Relaxed point defects in ZnAlAsSe (R3m)

Each is one defect in a periodic cell, named by the atoms that it adds and removes. Nearby atoms may have rearranged, and its site needn't be the most stable one. Unless it was free, the lattice is the bulk crystal's, which may come from another functional.

Ni in place of one Al atom (Al11As12NiSe12Zn12, charge -1, atomic moments summing to 1.6 μB), relaxed in r2SCAN:
48
Lattice="-8.0216 2.3156 -6.543 -2.0054 -8.1047 -6.543 -10.027 1.1578 6.543" pbc="T T T"
As -10.009 -5.784 -10.669
Al -10.026 -3.467 -9.885
Se -14.037 -3.487 -7.452
Se -3.996 -6.949 -7.449
Se -10.018 -3.468 -7.445
Se -6.027 -3.486 -7.447
Se -8.013 0.007 -7.449
Zn -16.096 -4.612 -6.567
Zn -14.055 -1.178 -6.55
Zn -12.034 -4.617 -6.497
Zn -8.029 -4.641 -6.477
Zn -10.026 -1.152 -6.539
As -8.125 -4.696 -4.066
As -16.038 -4.644 -4.133
As -11.981 -4.598 -4.082
As -4.021 -4.633 -4.12
As -18.053 -1.154 -4.134
As -14.049 -1.171 -4.126
As -10.02 -1.152 -4.114
As -6.018 -1.174 -4.122
As -12.02 2.31 -4.114
Al -13.994 -5.756 -3.36
Ni -10.112 -5.846 -3.39
Al -6.061 -5.777 -3.36
Al -8.028 -2.368 -3.358
Al -16.055 -2.327 -3.355
Al -12.044 -2.307 -3.357
Al -3.993 -2.31 -3.354
Al -14.032 1.135 -3.358
Al -6.006 1.147 -3.343
Al -10.007 1.164 -3.345
Se -10.015 -5.786 -0.992
Se -12.033 -2.303 -0.902
Se -8.026 -2.323 -0.907
Se -4.012 -2.315 -0.909
Se -14.029 1.15 -0.904
Se -10.004 1.168 -0.899
Se -6.011 1.156 -0.903
Zn -11.971 -6.916 -0.018
Zn -14.035 -3.474 -0.005
Zn -10.04 -3.534 -0.026
Zn -16.04 -0.005 -0.008
Zn -12.022 0.009 0.007
Zn -8.01 -0.021 0.044
Zn -4.007 0.003 0.004
As -12.008 0.009 2.432
As -7.964 0.017 2.46
Al -9.972 -1.145 3.183

Ni in place of one Al atom (Al11As12NiSe12Zn12, charge +1, atomic moments summing to 1.5 μB), relaxed in r2SCAN:
48
Lattice="-8.0216 2.3156 -6.543 -2.0054 -8.1047 -6.543 -10.027 1.1578 6.543" pbc="T T T"
As -9.997 -5.776 -10.669
Al -10.046 -3.459 -9.895
Se -10.024 -3.456 -7.453
Se -3.975 -6.951 -7.447
Se -14.025 -3.487 -7.416
Se -6.042 -3.498 -7.437
Se -8.004 0.022 -7.448
Zn -8.058 -4.659 -6.569
Zn -10.022 -1.143 -6.553
Zn -16.048 -4.646 -6.546
Zn -12.001 -4.647 -6.549
Zn -14.045 -1.163 -6.537
As -16.01 -4.656 -4.121
As -11.901 -4.672 -4.107
As -8.099 -4.684 -4.111
As -4.052 -4.63 -4.134
As -14.055 -1.172 -4.115
As -10.039 -1.15 -4.131
As -6.032 -1.204 -4.136
As -18.049 -1.123 -4.118
As -12.028 2.294 -4.132
Al -6.01 1.126 -3.355
Al -10.01 1.163 -3.363
Al -13.994 -5.815 -3.338
Ni -10.012 -5.783 -3.279
Al -6.046 -5.843 -3.31
Al -16.066 -2.334 -3.349
Al -12.038 -2.324 -3.347
Al -8.079 -2.324 -3.311
Al -4.025 -2.328 -3.334
Al -14.043 1.15 -3.346
Se -9.987 -5.769 -0.945
Se -12.037 -2.323 -0.905
Se -8.024 -2.304 -0.875
Se -4.009 -2.312 -0.901
Se -14.045 1.149 -0.904
Se -6.006 1.143 -0.913
Se -10.017 1.159 -0.918
Zn -11.992 -6.932 -0.01
Zn -14.047 -3.478 -0.017
Zn -10.038 -3.476 0
Zn -16.049 -0.019 -0.018
Zn -12.031 -0.002 -0.033
Zn -8.021 0.024 0.003
Zn -3.998 0.004 -0.012
As -12.033 -0.004 2.394
As -7.987 0.128 2.442
Al -10.024 -1.113 3.205

Ni in place of one Al atom (Al11As12NiSe12Zn12, charge +3), relaxed in r2SCAN:
48
Lattice="-8.0216 2.3156 -6.543 -2.0054 -8.1047 -6.543 -10.027 1.1578 6.543" pbc="T T T"
As -9.998 -5.772 -10.664
Al -10.054 -3.455 -9.907
Se -4.005 -6.958 -7.446
Se -14.03 -3.482 -7.396
Se -10.019 -3.458 -7.448
Se -6.032 -3.491 -7.442
Se -8.018 0 -7.448
Zn -16.04 -4.661 -6.581
Zn -11.982 -4.666 -6.608
Zn -8.036 -4.635 -6.604
Zn -4.032 -4.648 -6.559
Zn -6.032 -1.183 -6.56
Zn -10.036 -1.148 -6.559
As -11.867 -4.742 -4.115
As -8.128 -4.682 -4.107
As -16.002 -4.646 -4.14
As -4.057 -4.624 -4.135
As -14.055 -1.168 -4.123
As -10.044 -1.153 -4.135
As -6.031 -1.199 -4.137
As -18.039 -1.125 -4.14
As -12.042 2.305 -4.133
Al -16.06 -2.33 -3.355
Al -6.012 1.129 -3.365
Al -10.025 1.164 -3.394
Al -14.011 -5.863 -3.335
Ni -9.975 -5.763 -3.251
Al -6.032 -5.85 -3.307
Al -12.025 -2.318 -3.338
Al -8.082 -2.285 -3.31
Al -4.047 -2.335 -3.318
Al -14.039 1.163 -3.337
Se -10.051 -5.805 -0.965
Se -12.051 -2.346 -0.91
Se -8.025 -2.3 -0.858
Se -4.012 -2.316 -0.894
Se -14.069 1.151 -0.908
Se -10.034 1.152 -0.932
Se -6.001 1.164 -0.905
Zn -12.047 -0.014 -0.072
Zn -8.023 0.062 -0.06
Zn -10.044 -3.454 -0.038
Zn -6.016 -3.47 0.004
Zn -4.015 -0.013 -0.015
Zn -0.026 -0.023 -0.011
As -12.066 -0.022 2.36
As -8.041 0.189 2.434
Al -10.078 -1.107 3.208

Ni in place of one Al atom (Al11As12NiSe12Zn12, charge -3), relaxed in r2SCAN:
48
Lattice="-8.0216 2.3156 -6.543 -2.0054 -8.1047 -6.543 -10.027 1.1578 6.543" pbc="T T T"
As -10.05 -5.787 -10.627
Al -10.019 -3.459 -9.863
Se -14.077 -3.464 -7.486
Se -5.974 -3.436 -7.458
Se -3.994 -6.94 -7.45
Se -10.029 -3.475 -7.434
Se -8.022 0.038 -7.446
Zn -19.967 -4.56 -6.519
Zn -16.146 -4.562 -6.529
Zn -7.981 -4.599 -6.453
Zn -10.021 -1.152 -6.542
Zn -12.109 -4.589 -6.444
As -11.889 -4.709 -4.069
As -8.164 -4.695 -4.08
As -16.046 -4.622 -4.093
As -3.998 -4.614 -4.122
As -10.028 -1.163 -4.119
As -18.052 -1.144 -4.099
As -14.022 -1.132 -4.125
As -6.006 -1.135 -4.118
As -12.05 2.339 -4.112
Al -13.962 -5.712 -3.384
Al -6.091 -5.708 -3.409
Al -12.04 -2.407 -3.41
Al -8.002 -2.395 -3.405
Al -16.022 -2.289 -3.361
Al -3.982 -2.287 -3.363
Al -14.135 1.219 -3.406
Ni -10.033 -5.775 -3.284
Al -10.059 1.153 -3.328
Al -6.014 1.179 -3.319
Se -10.036 -5.779 -0.973
Se -12.002 -2.31 -0.926
Se -8.038 -2.325 -0.939
Se -4.018 -2.303 -0.915
Se -14.026 1.197 -0.919
Se -10.029 1.178 -0.894
Se -6.031 1.168 -0.891
Zn -10.021 -3.571 0.006
Zn -13.994 -3.462 -0.011
Zn -6.059 -3.485 -0.004
Zn -12.038 0.005 0.003
Zn -4.012 0.026 0.007
Zn -16.028 0.053 -0.008
Zn -8.043 -0.062 0.109
As -12.009 0.026 2.437
As -8.032 0.19 2.483
Al -9.934 -1.112 3.161

Ni in place of one Al atom (Al11As12NiSe12Zn12, charge -2, atomic moments summing to 0.9 μB), relaxed in r2SCAN:
48
Lattice="-8.0216 2.3156 -6.543 -2.0054 -8.1047 -6.543 -10.027 1.1578 6.543" pbc="T T T"
As -10.018 -5.793 -10.643
Al -10.016 -3.465 -9.878
Se -3.977 -6.951 -7.451
Se -14.053 -3.483 -7.487
Se -5.997 -3.475 -7.465
Se -7.997 0.02 -7.45
Se -10.029 -3.469 -7.448
Zn -19.974 -4.592 -6.526
Zn -16.091 -4.606 -6.528
Zn -12.074 -4.61 -6.484
Zn -8.01 -4.629 -6.496
Zn -10.011 -1.15 -6.547
As -16.015 -4.651 -4.101
As -11.905 -4.674 -4.099
As -8.137 -4.708 -4.108
As -4.007 -4.636 -4.13
As -14.026 -1.161 -4.132
As -10.021 -1.165 -4.124
As -6.009 -1.169 -4.127
As -18.042 -1.139 -4.103
As -12.025 2.307 -4.123
Al -6.076 -5.762 -3.398
Al -13.948 -5.744 -3.374
Al -12.036 -2.38 -3.392
Al -8.018 -2.397 -3.395
Al -16.029 -2.318 -3.369
Al -3.983 -2.31 -3.366
Al -14.086 1.172 -3.392
Ni -10.046 -5.811 -3.271
Al -10.023 1.149 -3.339
Al -5.996 1.149 -3.335
Se -10 -5.784 -0.906
Se -12.01 -2.312 -0.919
Se -8.026 -2.34 -0.939
Se -4.009 -2.318 -0.92
Se -6.012 1.147 -0.906
Se -14.022 1.166 -0.919
Se -10.013 1.161 -0.905
Zn -14.008 -3.472 -0.016
Zn -10.027 -3.541 0.012
Zn -6.038 -3.501 -0.013
Zn -16.019 0.006 -0.013
Zn -12.027 0.002 -0.002
Zn -3.997 0.008 -0.004
Zn -8.021 -0.057 0.058
As -12.002 0.008 2.428
As -7.986 0.115 2.444
Al -9.935 -1.118 3.168

Ni in place of one Al atom (Al11As12NiSe12Zn12, atomic moments summing to 2.2 μB), relaxed in r2SCAN:
48
Lattice="-8.0216 2.3156 -6.543 -2.0054 -8.1047 -6.543 -10.027 1.1578 6.543" pbc="T T T"
As -10.013 -5.786 -10.668
Al -10.027 -3.467 -9.892
Se -4 -6.958 -7.452
Se -8.02 0.005 -7.452
Se -14.027 -3.485 -7.43
Se -10.027 -3.472 -7.448
Se -6.023 -3.485 -7.445
Zn -16.059 -4.633 -6.552
Zn -12.019 -4.649 -6.522
Zn -8.034 -4.637 -6.537
Zn -14.051 -1.167 -6.539
Zn -10.031 -1.156 -6.546
As -11.943 -4.687 -4.092
As -8.065 -4.661 -4.099
As -16.025 -4.641 -4.123
As -4.022 -4.634 -4.128
As -14.039 -1.163 -4.118
As -10.029 -1.161 -4.124
As -6.019 -1.175 -4.127
As -18.043 -1.145 -4.124
As -12.032 2.308 -4.124
Al -14.003 -5.802 -3.353
Al -16.043 -2.321 -3.353
Al -12.027 -2.34 -3.356
Al -6.007 1.147 -3.35
Al -14.051 1.166 -3.354
Al -10.021 1.156 -3.36
Ni -9.992 -5.778 -3.305
Al -6.025 -5.803 -3.336
Al -8.034 -2.324 -3.336
Al -4.013 -2.322 -3.345
Se -10.016 -5.789 -0.948
Se -12.034 -2.325 -0.909
Se -8.026 -2.305 -0.887
Se -4.015 -2.318 -0.905
Se -14.041 1.153 -0.907
Se -10.028 1.156 -0.917
Se -6.015 1.158 -0.907
Zn -12.004 -6.937 -0.012
Zn -14.041 -3.484 -0.011
Zn -10.035 -3.496 -0.01
Zn -16.048 -0.007 -0.011
Zn -12.036 -0.008 -0.014
Zn -8.029 0.019 0.018
Zn -4.013 -0.001 -0.003
As -12.038 -0.009 2.41
As -8.02 0.094 2.449
Al -10.016 -1.129 3.19

Ni in place of one Al atom (Al11As12NiSe12Zn12, charge +2, atomic moments summing to 0.8 μB), relaxed in r2SCAN:
48
Lattice="-8.0216 2.3156 -6.543 -2.0054 -8.1047 -6.543 -10.027 1.1578 6.543" pbc="T T T"
As -9.982 -5.771 -10.671
Al -10.045 -3.455 -9.904
Se -8 0.006 -7.45
Se -3.986 -6.942 -7.448
Se -14.022 -3.486 -7.408
Se -10.006 -3.455 -7.442
Se -6.03 -3.493 -7.441
Zn -16.045 -4.659 -6.578
Zn -11.977 -4.64 -6.558
Zn -8.032 -4.647 -6.578
Zn -10.021 -1.139 -6.552
Zn -14.035 -1.159 -6.544
As -16.003 -4.652 -4.137
As -11.867 -4.653 -4.073
As -8.108 -4.69 -4.101
As -4.049 -4.625 -4.132
As -14.048 -1.173 -4.125
As -6.023 -1.209 -4.134
As -18.038 -1.128 -4.133
As -10.029 -1.142 -4.129
As -12.013 2.293 -4.131
Al -16.057 -2.334 -3.353
Al -6.002 1.119 -3.366
Al -9.997 1.167 -3.365
Al -6.032 -5.852 -3.31
Al -13.984 -5.817 -3.337
Ni -9.999 -5.784 -3.289
Al -12.031 -2.292 -3.338
Al -8.076 -2.311 -3.311
Al -4.015 -2.326 -3.328
Al -14.011 1.135 -3.342
Se -10.031 -5.801 -0.977
Se -12.034 -2.32 -0.902
Se -8.022 -2.303 -0.866
Se -4.003 -2.313 -0.898
Se -14.04 1.142 -0.906
Se -10.002 1.169 -0.902
Se -5.988 1.156 -0.905
Zn -14.044 -3.475 -0.014
Zn -10.042 -3.48 -0.031
Zn -16.044 -0.021 -0.017
Zn -12.023 0.001 -0.031
Zn -7.998 0.044 -0.018
Zn -3.991 -0.006 -0.013
As -12.022 -0.001 2.394
As -7.952 0.14 2.467
Al -10.018 -1.11 3.202
Zn -10.03 1.147 6.523
